Relaxed structures: In0.1875Ga0.8125Sb/In0.25Al0.75As0.1875Sb0.8125 on InAs(001)

Each layer is strained to the substrate's lattice, and an alloy is one quasirandom cell.

A superlattice of the two layers (Al17As4Ga20In11Sb44), relaxed in r2SCAN:
96
Lattice="8.6069 0 0 0 8.6069 0 0 0 37.5487" pbc="T T T"
Ga 0.039 4.336 0.823
Ga 4.275 4.341 0.845
Ga 4.305 8.565 0.838
In 8.605 8.582 0.849
Sb 6.447 4.326 2.347
Sb 2.168 4.326 2.409
Sb 2.256 8.593 2.465
Sb 6.35 8.592 2.463
Ga 2.212 2.169 3.942
Ga 6.4 2.182 3.921
Ga 2.207 6.445 3.981
Ga 6.402 6.429 3.956
Sb 8.604 2.154 5.359
Sb 8.602 6.455 5.39
Sb 4.31 2.168 5.563
Sb 4.31 6.441 5.584
Ga 4.306 0.004 7.121
In 8.602 0.009 7.109
Ga 4.304 4.3 7.119
In 8.605 4.295 7.112
Sb 2.251 4.301 8.737
Sb 6.354 4.3 8.74
Sb 2.235 0.001 8.756
Sb 6.369 0.001 8.759
Ga 2.202 2.165 10.274
Ga 6.401 2.163 10.272
Ga 2.201 6.439 10.275
Ga 6.403 6.442 10.273
Sb 8.603 2.236 11.723
Sb 8.602 6.368 11.735
Sb 4.304 2.144 11.869
Sb 4.304 6.46 11.876
In 0.001 0.005 13.368
Ga 4.3 0.003 13.413
Ga 4.31 4.297 13.384
Ga 8.595 4.295 13.366
Sb 2.158 4.29 14.893
Sb 6.442 4.288 14.937
Sb 2.228 0.008 15.017
Sb 6.375 0.008 15.012
Ga 2.182 2.189 16.499
Ga 6.417 2.159 16.531
Ga 2.184 6.413 16.456
Ga 6.417 6.439 16.482
Sb 0.009 6.383 17.931
Sb 0.012 2.212 17.995
Sb 4.28 2.147 18.112
Sb 4.285 6.441 18.052
Al 4.311 4.319 19.627
Al 8.596 4.326 19.571
In 0.097 8.572 19.636
Al 4.189 8.571 19.659
Sb 2.134 4.386 21.121
Sb 6.472 4.372 21.165
As 2.238 8.516 21.182
Sb 6.374 8.538 21.16
In 2.154 2.076 22.701
Al 2.169 6.545 22.674
In 6.471 2.133 22.836
Al 6.457 6.477 22.774
Sb 0.032 6.499 24.284
Sb 4.287 6.483 24.288
Sb 0.055 2.112 24.537
Sb 4.264 2.116 24.494
Al 0 4.382 25.906
Al 4.306 4.352 25.86
Al 0.102 8.522 26.021
Al 4.213 8.544 25.978
Sb 2.182 4.43 27.393
As 2.179 8.47 27.399
Sb 6.423 4.344 27.468
Sb 6.44 8.571 27.464
In 2.172 2.065 28.872
Al 6.428 2.139 28.983
Al 2.265 6.554 28.964
Al 6.324 6.477 29.074
Sb 0.028 6.423 30.403
Sb 8.556 2.189 30.539
As 4.257 6.518 30.482
Sb 4.345 2.108 30.612
Al 4.282 4.46 31.894
Al 0.015 4.359 32.028
Al 4.223 8.462 32.075
In 0.076 8.552 32.179
Sb 2.196 4.411 33.516
Sb 6.41 4.443 33.488
As 2.282 8.489 33.627
Sb 6.341 8.494 33.676
In 2.23 2.091 35.092
Al 2.199 6.525 35.128
In 6.399 2.221 35.172
Al 6.432 6.408 35.258
Sb 0.044 6.385 36.693
Sb 0.032 2.233 36.796
Sb 4.279 6.447 36.8
Sb 4.288 2.154 36.951
